Relaxed structures from a DFT study of Au on Si's site at the 30° Shockley partial in Si (Fd-3m)

They can include metastable forms and reference structures, such as a clean host or a free molecule. Learned potentials proposed many of the starting structures, and made any amorphous part.

The defect in the dipole's cell (AuSi575, charge +1), relaxed in r2SCAN:
576
Lattice="20.5541 -18.8822 0.9265 19.5229 18.8822 -0.7957 0 0 15.3992" pbc="T T T"
Si 11.99 9.031 -0.331
Si 27.567 9.823 -0.257
Si 16.498 5.889 -0.159
Si 25.385 6.668 -0.166
Si 25.363 9.018 -0.181
Si 14.229 9.813 -0.217
Si 14.255 12.185 -0.207
Si 16.549 3.532 -0.089
Si 23.231 3.528 -0.065
Si 23.174 5.881 -0.122
Si 18.725 6.666 -0.127
Si 18.706 9.023 -0.147
Si 20.929 9.804 -0.138
Si 20.938 12.161 -0.113
Si 23.157 12.947 -0.135
Si 16.5 12.951 -0.131
Si 16.556 15.311 -0.06
Si 23.192 15.304 -0.071
Si 21.022 2.74 -0.046
Si 18.798 16.102 -0.03
Si 12.379 -0.41 0.139
Si 18.919 -0.398 0.081
Si 14.551 0.39 0.066
Si 21.126 0.386 0.064
Si 25.768 -2.749 0.246
Si 12.422 -2.778 0.266
Si 10.287 -6.034 0.439
Si 10.283 -3.725 0.437
Si 30.306 -3.45 0.394
Si 30.322 -5.846 0.478
Si 8.048 -6.726 0.558
Si 32.592 -2.729 0.639
Si 5.875 -2.773 0.668
Si 5.947 -0.392 0.844
Si 3.782 0.409 0.936
Si 39.533 -0.413 1.07
Si 37.336 0.397 1.112
Si 4.06 2.763 1.162
Si 6.329 3.53 1.24
Au 32.81 -0.404 1.302
Si 6.375 5.895 1.315
Si 33.12 3.603 1.462
Si 33.133 5.945 1.492
Si 8.625 6.649 1.512
Si 28.704 6.714 1.625
Si 28.689 9.053 1.639
Si 10.874 9.846 1.565
Si 9.184 -0.623 1.715
Si 10.948 2.695 1.676
Si 30.919 2.84 1.721
Si 13.134 5.881 1.672
Si 26.509 5.893 1.747
Si 15.365 6.67 1.749
Si 15.354 9.034 1.721
Si 13.172 3.517 1.757
Si 26.557 3.538 1.804
Si 19.843 5.879 1.807
Si 22.061 6.661 1.801
Si 22.038 9.015 1.784
Si 17.588 9.809 1.773
Si 24.254 9.797 1.751
Si 24.254 12.147 1.772
Si 17.605 12.168 1.797
Si 19.834 12.951 1.819
Si 24.493 0.389 1.946
Si 17.68 2.744 1.859
Si 24.357 2.743 1.859
Si 19.898 3.525 1.867
Si 19.883 15.309 1.89
Si 22.109 16.104 1.876
Si 15.598 -0.399 2.039
Si 22.282 -0.401 1.979
Si 28.905 -0.384 1.975
Si 11.244 0.368 2.035
Si 17.804 0.391 2.002
Si 17.958 -16.119 2.102
Si 20.186 -15.319 2.081
Si 20.181 -3.534 2.11
Si 15.726 -2.753 2.127
Si 22.401 -2.754 2.113
Si 20.236 -12.962 2.154
Si 15.821 -12.156 2.21
Si 22.467 -12.178 2.167
Si 15.821 -9.806 2.234
Si 22.485 -9.818 2.195
Si 18.038 -9.025 2.194
Si 24.72 -9.04 2.239
Si 18.016 -6.671 2.179
Si 24.711 -6.677 2.216
Si 13.571 -5.905 2.245
Si 20.235 -5.889 2.167
Si 13.527 -3.552 2.192
Si 26.914 -3.528 2.207
Si 26.946 -5.892 2.29
Si 9.168 -2.883 2.328
Si 29.149 -2.711 2.284
Si 29.199 -9.849 2.393
Si 11.388 -9.066 2.356
Si 11.376 -6.727 2.374
Si 31.442 -6.648 2.443
Si 6.942 -5.957 2.5
Si 6.96 -3.618 2.543
Si 30.962 0.614 2.518
Si 33.678 -5.859 2.61
Si 33.713 -3.459 2.655
Si 7.252 0.367 2.692
Si 35.988 -2.753 2.784
Si 2.71 -0.409 2.853
Si 0.519 0.4 2.904
Si 36.157 -0.387 2.984
Si 7.475 2.707 3.148
Si 34.004 0.543 3.231
Si 34.191 2.866 3.39
Si 32.029 6.719 3.441
Si 9.746 3.434 3.531
Si 9.752 5.826 3.47
Si 11.99 9.035 3.517
Si 29.794 3.723 3.592
Si 29.789 6.031 3.565
Si 11.986 6.652 3.568
Si 14.222 9.835 3.622
Si 27.582 9.81 3.59
Si 14.239 12.215 3.632
Si 14.317 2.736 3.723
Si 27.658 2.769 3.737
Si 16.494 5.884 3.69
Si 23.185 5.88 3.724
Si 18.721 6.664 3.722
Si 25.395 6.672 3.678
Si 18.706 9.022 3.7
Si 25.369 9.022 3.666
Si 20.93 9.805 3.709
Si 20.944 12.163 3.732
Si 23.167 12.949 3.711
Si 16.486 12.968 3.714
Si 21.03 2.741 3.801
Si 16.543 3.526 3.762
Si 23.239 3.526 3.781
Si 16.532 15.33 3.787
Si 23.214 15.307 3.772
Si 18.776 16.109 3.821
Si 18.96 -0.395 3.917
Si 25.546 -0.402 3.913
Si 14.44 0.386 3.946
Si 21.166 0.388 3.899
Si 27.733 0.402 3.86
Si 21.27 -16.116 3.997
Si 23.514 -15.321 4.019
Si 19.059 -2.749 4.024
Si 12.227 -0.428 4.044
Si 16.898 -15.289 4.056
Si 23.573 -12.962 4.095
Si 16.919 -12.938 4.121
Si 19.141 -12.162 4.089
Si 19.147 -9.806 4.116
Si 21.372 -9.029 4.117
Si 21.353 -6.672 4.1
Si 16.904 -5.89 4.105
Si 23.581 -5.896 4.126
Si 16.85 -3.538 4.051
Si 23.531 -3.539 4.06
Si 12.415 -2.774 4.122
Si 25.758 -2.748 4.098
Si 25.816 -12.187 4.157
Si 25.843 -9.819 4.178
Si 14.714 -9.027 4.17
Si 14.693 -6.678 4.158
Si 28.094 -6.657 4.243
Si 12.509 -9.831 4.253
Si 28.084 -9.038 4.291
Si 10.245 -5.915 4.295
Si 30.332 -5.831 4.337
Si 10.225 -3.554 4.299
Si 30.348 -3.439 4.276
Si 8.046 -6.725 4.407
Si 5.916 -2.793 4.508
Si 32.627 -2.691 4.619
Si 6.128 -0.431 4.63
Si 3.919 0.391 4.736
Si 39.445 -0.403 4.922
Si 30.907 0.655 4.919
Si 37.233 0.41 4.985
Si 4.08 2.754 4.999
Si 32.963 -0.372 5.116
Si 6.343 3.519 5.072
Si 6.383 5.887 5.156
Si 33.119 3.671 5.327
Si 33.132 5.995 5.364
Si 8.629 6.646 5.356
Si 10.873 9.844 5.416
Si 10.921 2.68 5.54
Si 30.919 2.921 5.456
Si 13.126 5.87 5.523
Si 28.695 6.729 5.526
Si 28.687 9.064 5.514
Si 13.158 3.502 5.61
Si 26.501 5.901 5.605
Si 15.358 6.667 5.593
Si 22.063 6.661 5.646
Si 15.351 9.034 5.559
Si 22.039 9.014 5.63
Si 17.586 9.808 5.616
Si 24.254 9.795 5.599
Si 24.251 12.144 5.624
Si 17.605 12.169 5.634
Si 17.686 2.744 5.704
Si 24.346 2.745 5.718
Si 19.902 3.526 5.713
Si 26.543 3.548 5.657
Si 19.846 5.88 5.652
Si 19.836 12.952 5.66
Si 19.889 15.311 5.725
Si 22.117 16.106 5.712
Si 15.633 -0.4 5.844
Si 28.95 -0.358 5.761
Si 17.83 0.392 5.822
Si 24.458 0.391 5.835
Si 20.176 -15.319 5.936
Si 22.257 -0.402 5.853
Si 17.943 -16.113 5.968
Si 20.231 -12.961 6.007
Si 22.462 -12.174 6.019
Si 22.485 -9.814 6.046
Si 18.041 -9.018 6.047
Si 18.016 -6.667 6.034
Si 20.234 -5.887 6.02
Si 13.534 -3.555 6.04
Si 20.178 -3.533 5.962
Si 15.732 -2.753 5.968
Si 22.396 -2.753 5.967
Si 11.09 0.348 5.984
Si 15.829 -12.141 6.065
Si 15.825 -9.795 6.088
Si 24.719 -9.036 6.091
Si 24.713 -6.672 6.066
Si 13.576 -5.907 6.088
Si 26.947 -5.882 6.139
Si 26.917 -3.515 6.06
Si 29.152 -2.694 6.131
Si 29.2 -9.853 6.242
Si 11.388 -9.065 6.184
Si 11.379 -6.728 6.176
Si 31.445 -6.655 6.3
Si 9.144 -2.876 6.305
Si 6.937 -5.96 6.354
Si 6.943 -3.623 6.421
Si 33.687 -5.888 6.49
Si 33.725 -3.517 6.56
Si 2.755 -0.405 6.636
Si 7.091 0.393 6.641
Si 35.989 -2.761 6.656
Si 0.555 0.401 6.697
Si 36.155 -0.4 6.929
Si 9.142 -0.622 6.955
Si 7.446 2.722 7.016
Si 33.962 0.433 7.093
Si 34.161 2.795 7.207
Si 9.744 5.829 7.323
Si 32.021 6.743 7.308
Si 9.73 3.441 7.387
Si 29.836 3.584 7.441
Si 29.821 5.936 7.421
Si 11.982 6.648 7.418
Si 11.991 9.027 7.365
Si 27.567 9.827 7.445
Si 16.5 5.889 7.534
Si 25.383 6.671 7.533
Si 18.707 9.022 7.545
Si 25.362 9.02 7.518
Si 14.231 9.808 7.475
Si 14.259 12.175 7.484
Si 14.331 2.736 7.569
Si 27.655 2.773 7.582
Si 16.551 3.532 7.607
Si 23.228 3.53 7.634
Si 23.174 5.882 7.577
Si 18.726 6.666 7.568
Si 20.931 9.804 7.557
Si 20.939 12.161 7.579
Si 16.501 12.949 7.563
Si 23.158 12.947 7.56
Si 16.56 15.307 7.632
Si 23.193 15.304 7.623
Si 27.823 0.426 7.68
Si 21.02 2.741 7.653
Si 18.802 16.102 7.667
Si 21.282 -16.118 7.84
Si 12.379 -0.411 7.839
Si 18.92 -0.396 7.779
Si 25.621 -0.396 7.75
Si 14.552 0.389 7.765
Si 21.127 0.387 7.76
Si 16.861 -15.308 7.915
Si 23.524 -15.326 7.857
Si 23.578 -12.966 7.937
Si 19.132 -12.17 7.942
Si 16.842 -3.534 7.903
Si 23.531 -3.537 7.909
Si 19.05 -2.749 7.876
Si 25.756 -2.747 7.947
Si 16.909 -12.951 7.975
Si 25.821 -12.196 8.001
Si 19.146 -9.813 7.967
Si 25.843 -9.826 8.025
Si 14.708 -9.025 8.024
Si 21.37 -9.031 7.968
Si 14.683 -6.677 8.013
Si 21.354 -6.674 7.95
Si 16.895 -5.887 7.958
Si 23.58 -5.894 7.975
Si 12.423 -2.779 7.965
Si 12.49 -9.799 8.114
Si 28.082 -9.044 8.139
Si 28.086 -6.663 8.092
Si 10.289 -6.036 8.141
Si 10.284 -3.727 8.137
Si 30.327 -3.448 8.132
Si 30.321 -5.839 8.188
Si 8.048 -6.724 8.258
Si 5.876 -2.775 8.364
Si 32.597 -2.715 8.493
Si 5.944 -0.393 8.533
Si 3.778 0.409 8.621
Si 39.557 -0.414 8.756
Si 37.373 0.397 8.804
Si 4.059 2.761 8.859
Si 6.328 3.527 8.937
Si 32.815 -0.381 8.995
Si 6.373 5.891 9.013
Si 33.115 3.615 9.17
Si 33.133 5.953 9.202
Si 8.623 6.644 9.21
Si 28.694 6.732 9.34
Si 28.685 9.067 9.349
Si 10.874 9.834 9.263
Si 9.18 -0.624 9.411
Si 10.948 2.693 9.374
Si 30.908 2.879 9.389
Si 13.135 5.877 9.369
Si 15.368 6.661 9.444
Si 15.36 9.02 9.41
Si 13.172 3.514 9.455
Si 26.544 3.549 9.509
Si 19.843 5.881 9.505
Si 26.502 5.901 9.452
Si 22.06 6.663 9.501
Si 22.037 9.016 9.482
Si 17.591 9.801 9.467
Si 24.253 9.799 9.451
Si 24.252 12.148 9.471
Si 17.612 12.159 9.487
Si 19.84 12.947 9.514
Si 17.681 2.746 9.558
Si 24.348 2.746 9.562
Si 19.899 3.526 9.567
Si 19.892 15.303 9.582
Si 22.116 16.103 9.572
Si 15.601 -0.398 9.74
Si 22.27 -0.401 9.683
Si 28.832 -0.378 9.666
Si 11.242 0.367 9.734
Si 17.808 0.393 9.702
Si 24.472 0.392 9.655
Si 17.966 -16.117 9.803
Si 20.189 -15.319 9.781
Si 20.177 -3.535 9.81
Si 15.727 -2.752 9.827
Si 22.394 -2.754 9.813
Si 20.239 -12.962 9.854
Si 15.821 -12.154 9.917
Si 22.468 -12.179 9.866
Si 15.822 -9.805 9.937
Si 22.485 -9.82 9.894
Si 18.038 -9.024 9.895
Si 24.717 -9.042 9.938
Si 18.015 -6.672 9.88
Si 24.706 -6.681 9.915
Si 13.571 -5.903 9.947
Si 20.232 -5.89 9.867
Si 13.528 -3.55 9.893
Si 26.899 -3.53 9.91
Si 26.937 -5.894 9.989
Si 9.167 -2.883 10.027
Si 29.122 -2.709 9.986
Si 30.894 0.614 9.979
Si 29.198 -9.856 10.091
Si 11.386 -9.06 10.069
Si 11.375 -6.722 10.081
Si 31.45 -6.667 10.142
Si 6.941 -5.957 10.201
Si 6.959 -3.618 10.243
Si 33.701 -5.918 10.325
Si 33.751 -3.555 10.384
Si 7.244 0.364 10.388
Si 36.018 -2.785 10.49
Si 2.727 -0.411 10.546
Si 0.543 0.397 10.592
Si 36.297 -0.432 10.711
Si 34.136 0.372 10.82
Si 7.473 2.704 10.847
Si 34.201 2.751 11.034
Si 9.744 3.429 11.23
Si 9.75 5.821 11.169
Si 32.032 6.704 11.154
Si 11.992 9.023 11.215
Si 29.795 3.712 11.281
Si 29.789 6.022 11.268
Si 11.986 6.643 11.267
Si 14.235 9.794 11.323
Si 27.58 9.813 11.3
Si 14.264 12.156 11.327
Si 14.317 2.737 11.423
Si 27.654 2.769 11.431
Si 16.494 5.884 11.391
Si 23.182 5.883 11.427
Si 18.721 6.664 11.422
Si 25.392 6.675 11.384
Si 18.706 9.021 11.4
Si 25.366 9.025 11.369
Si 20.93 9.805 11.41
Si 20.945 12.162 11.433
Si 16.502 12.936 11.413
Si 23.166 12.948 11.412
Si 21.028 2.742 11.504
Si 16.543 3.526 11.463
Si 23.237 3.528 11.485
Si 16.562 15.292 11.482
Si 23.214 15.306 11.473
Si 18.797 16.097 11.52
Si 18.959 -0.394 11.622
Si 25.53 -0.4 11.622
Si 14.439 0.387 11.646
Si 21.166 0.389 11.607
Si 27.703 0.402 11.561
Si 21.274 -16.119 11.696
Si 23.515 -15.323 11.72
Si 19.058 -2.749 11.725
Si 12.225 -0.427 11.744
Si 16.882 -15.32 11.753
Si 16.916 -12.962 11.82
Si 23.573 -12.964 11.794
Si 19.135 -12.174 11.788
Si 19.144 -9.817 11.816
Si 21.368 -9.035 11.816
Si 21.348 -6.678 11.8
Si 16.903 -5.892 11.806
Si 23.574 -5.9 11.825
Si 16.849 -3.539 11.752
Si 23.52 -3.544 11.759
Si 12.415 -2.773 11.823
Si 25.739 -2.749 11.795
Si 25.816 -12.191 11.856
Si 25.841 -9.824 11.876
Si 14.713 -9.03 11.873
Si 14.693 -6.68 11.86
Si 28.088 -6.667 11.937
Si 12.51 -9.841 11.962
Si 28.081 -9.046 11.988
Si 10.242 -5.91 11.998
Si 30.327 -5.851 12.026
Si 10.223 -3.55 12
Si 30.34 -3.465 11.961
Si 8.044 -6.723 12.113
Si 5.916 -2.793 12.21
Si 32.63 -2.76 12.295
Si 6.127 -0.431 12.333
Si 3.918 0.389 12.441
Si 30.958 0.592 12.437
Si 39.519 -0.419 12.632
Si 33.01 -0.443 12.704
Si 37.335 0.387 12.674
Si 4.08 2.753 12.701
Si 6.343 3.517 12.773
Si 6.382 5.885 12.856
Si 33.144 3.569 12.999
Si 30.936 2.844 13.107
Si 33.145 5.921 13.054
Si 8.628 6.641 13.056
Si 10.872 9.832 13.113
Si 10.92 2.68 13.24
Si 13.125 5.869 13.225
Si 28.703 6.712 13.232
Si 28.689 9.052 13.218
Si 13.156 3.501 13.311
Si 26.502 5.897 13.306
Si 15.359 6.661 13.3
Si 22.061 6.662 13.349
Si 15.354 9.025 13.269
Si 22.036 9.015 13.333
Si 17.589 9.802 13.322
Si 24.251 9.796 13.302
Si 24.248 12.145 13.327
Si 17.61 12.161 13.343
Si 28.998 -0.364 13.408
Si 17.684 2.746 13.406
Si 24.351 2.743 13.42
Si 19.901 3.527 13.415
Si 26.55 3.544 13.358
Si 19.844 5.881 13.354
Si 19.84 12.947 13.365
Si 19.894 15.304 13.432
Si 22.121 16.105 13.416
Si 15.632 -0.4 13.545
Si 17.829 0.393 13.524
Si 24.465 0.39 13.55
Si 20.178 -15.322 13.638
Si 22.261 -0.402 13.563
Si 17.951 -16.128 13.66
Si 20.232 -12.965 13.706
Si 22.463 -12.177 13.719
Si 22.483 -9.817 13.745
Si 18.037 -9.029 13.746
Si 18.013 -6.674 13.734
Si 20.231 -5.892 13.72
Si 13.533 -3.554 13.741
Si 20.176 -3.536 13.663
Si 26.906 -3.521 13.746
Si 15.731 -2.753 13.668
Si 22.394 -2.755 13.668
Si 11.088 0.349 13.685
Si 15.825 -12.164 13.76
Si 15.821 -9.812 13.787
Si 24.718 -9.039 13.789
Si 24.711 -6.676 13.763
Si 13.575 -5.907 13.788
Si 26.946 -5.887 13.832
Si 29.14 -2.703 13.803
Si 29.198 -9.858 13.939
Si 11.387 -9.067 13.884
Si 11.377 -6.729 13.876
Si 31.443 -6.668 13.99
Si 9.142 -2.873 14.006
Si 6.934 -5.958 14.057
Si 6.941 -3.621 14.123
Si 33.701 -5.947 14.165
Si 33.75 -3.592 14.209
Si 36.013 -2.799 14.336
Si 7.089 0.394 14.346
Si 2.768 -0.407 14.354
Si 0.571 0.395 14.419
Si 36.229 -0.441 14.578
Si 9.14 -0.62 14.659
Si 34.024 0.273 14.705
Si 7.446 2.724 14.718
Si 34.144 2.684 14.915
Si 9.744 5.831 15.024
Si 32.031 6.713 14.986
Si 9.73 3.442 15.088
Si 29.874 3.516 15.128
Si 29.839 5.886 15.113
Si 11.982 6.65 15.12
Si 14.33 2.737 15.269
Si 27.673 2.76 15.277
Si 27.901 0.418 15.367
Si 21.284 -16.119 15.54
Si 25.669 -0.396 15.451
Si 16.842 -15.35 15.609
Si 23.526 -15.326 15.56
Si 23.578 -12.965 15.638
Si 19.124 -12.186 15.639
Si 21.354 -6.676 15.649
Si 16.841 -3.536 15.603
Si 23.537 -3.535 15.608
Si 19.05 -2.751 15.576
Si 16.897 -12.981 15.672
Si 25.822 -12.196 15.701
Si 19.14 -9.824 15.666
Si 25.842 -9.826 15.724
Si 14.707 -9.033 15.72
Si 21.367 -9.036 15.667
Si 14.682 -6.682 15.71
Si 16.893 -5.891 15.656
Si 23.584 -5.895 15.674
Si 12.494 -9.821 15.802
Si 28.083 -9.047 15.837
Si 28.083 -6.664 15.786
